Relaxed structures from a DFT study of a free-standing 1.66 nm diameter [110] nanowire of NiSi2 (Fm-3m); 63 atoms per repeat

They can include metastable forms, forms that only their symmetry keeps from distorting, and reference structures, such as a clean host or a free molecule. Many lattices were held, and may come from another functional.

A wire (21 Ni and 42 Si atoms), relaxed in PBEsol:
63
Lattice="3.8064 0 0 0 27.1 0 0 -13.55 23.4693" pbc="T F F"
Si 0 6.547 4.661
Si 1.903 9.877 4.708
Si 1.903 3.207 4.913
Ni 1.903 7.666 5.356
Ni 0 10.914 5.44
Ni 0 4.405 5.47
Si 1.903 5.503 6.134
Si 0 8.749 6.085
Si 0 2.166 6.248
Si 1.903 11.945 6.182
Si 1.903 1.068 7.699
Si 0 4.433 7.732
Si 1.903 7.706 7.654
Si 0 11.024 7.692
Ni 0 8.798 8.433
Ni 1.903 5.545 8.492
Ni 1.903 12.074 8.484
Ni 0 2.349 8.605
Si 0 0.065 9.218
Si 1.903 9.891 9.216
Si 1.903 3.356 9.317
Si 0 6.62 9.263
Si 0 13.087 9.311
Si 1.903 -0.847 10.644
Si 1.903 5.476 10.816
Si 0 8.757 10.764
Si 1.903 12.066 10.784
Si 0 2.22 10.86
Ni 1.903 9.837 11.531
Ni 0 0.077 11.588
Ni 0 6.58 11.597
Ni 0 13.085 11.591
Ni 1.903 3.306 11.656
Si 0 10.93 12.318
Si 1.903 1.07 12.401
Si 0 4.392 12.412
Si 1.903 7.674 12.371
Si 1.903 14.122 12.392
Si 0 0.029 13.877
Si 0 6.52 13.926
Si 1.903 9.792 13.868
Si 0 13.135 13.945
Si 1.903 3.237 13.972
Ni 0 10.833 14.604
Ni 1.903 14.052 14.618
Ni 1.903 1.057 14.7
Ni 0 4.336 14.742
Ni 1.903 7.603 14.689
Si 1.903 12.003 15.432
Si 0 2.105 15.478
Si 1.903 5.438 15.511
Si 0 8.71 15.457
Si 1.903 1.184 17.001
Si 1.903 7.642 17.04
Si 0 10.979 16.994
Si 0 4.379 17.087
Ni 1.903 11.918 17.635
Ni 0 2.219 17.734
Ni 0 8.742 17.731
Ni 1.903 5.476 17.813
Si 1.903 9.842 18.442
Si 1.903 3.262 18.459
Si 0 6.593 18.492

A wire (21 Ni and 42 Si atoms), relaxed in r2SCAN:
63
Lattice="3.8064 0 0 0 27.1 0 0 -13.55 23.4693" pbc="T F F"
Si 0 6.559 4.678
Si 1.903 9.885 4.726
Si 1.903 3.202 4.922
Ni 1.903 7.671 5.383
Ni 0 4.414 5.484
Ni 0 10.905 5.458
Si 1.903 5.509 6.13
Si 0 8.746 6.092
Si 0 2.179 6.232
Si 1.903 11.93 6.182
Si 1.903 1.091 7.714
Si 0 4.432 7.736
Si 1.903 7.701 7.669
Si 0 11.016 7.701
Ni 1.903 5.536 8.5
Ni 0 8.783 8.45
Ni 1.903 12.046 8.492
Ni 0 2.346 8.6
Si 0 0.058 9.234
Si 1.903 9.875 9.224
Si 1.903 3.349 9.313
Si 0 6.611 9.264
Si 0 13.059 9.305
Si 1.903 -0.834 10.635
Si 1.903 5.479 10.818
Si 0 8.755 10.773
Si 1.903 12.061 10.783
Si 0 2.228 10.856
Ni 1.903 9.827 11.539
Ni 0 0.101 11.59
Ni 1.903 3.315 11.647
Ni 0 6.578 11.596
Ni 0 13.063 11.583
Si 0 10.922 12.323
Si 1.903 1.07 12.411
Si 0 4.392 12.406
Si 1.903 7.671 12.37
Si 1.903 14.105 12.378
Si 0 0.05 13.882
Si 0 6.529 13.923
Si 1.903 9.8 13.874
Si 0 13.137 13.935
Si 1.903 3.251 13.965
Ni 0 10.834 14.605
Ni 1.903 14.05 14.597
Ni 1.903 1.084 14.698
Ni 0 4.35 14.726
Ni 1.903 7.609 14.681
Si 1.903 12.013 15.438
Si 0 2.112 15.474
Si 1.903 5.442 15.499
Si 0 8.714 15.45
Si 1.903 1.204 17.004
Si 1.903 7.64 17.039
Si 0 10.972 16.998
Si 0 4.388 17.08
Ni 1.903 11.9 17.639
Ni 0 2.235 17.72
Ni 0 8.73 17.716
Ni 1.903 5.475 17.79
Si 1.903 3.259 18.447
Si 1.903 9.827 18.432
Si 0 6.581 18.473
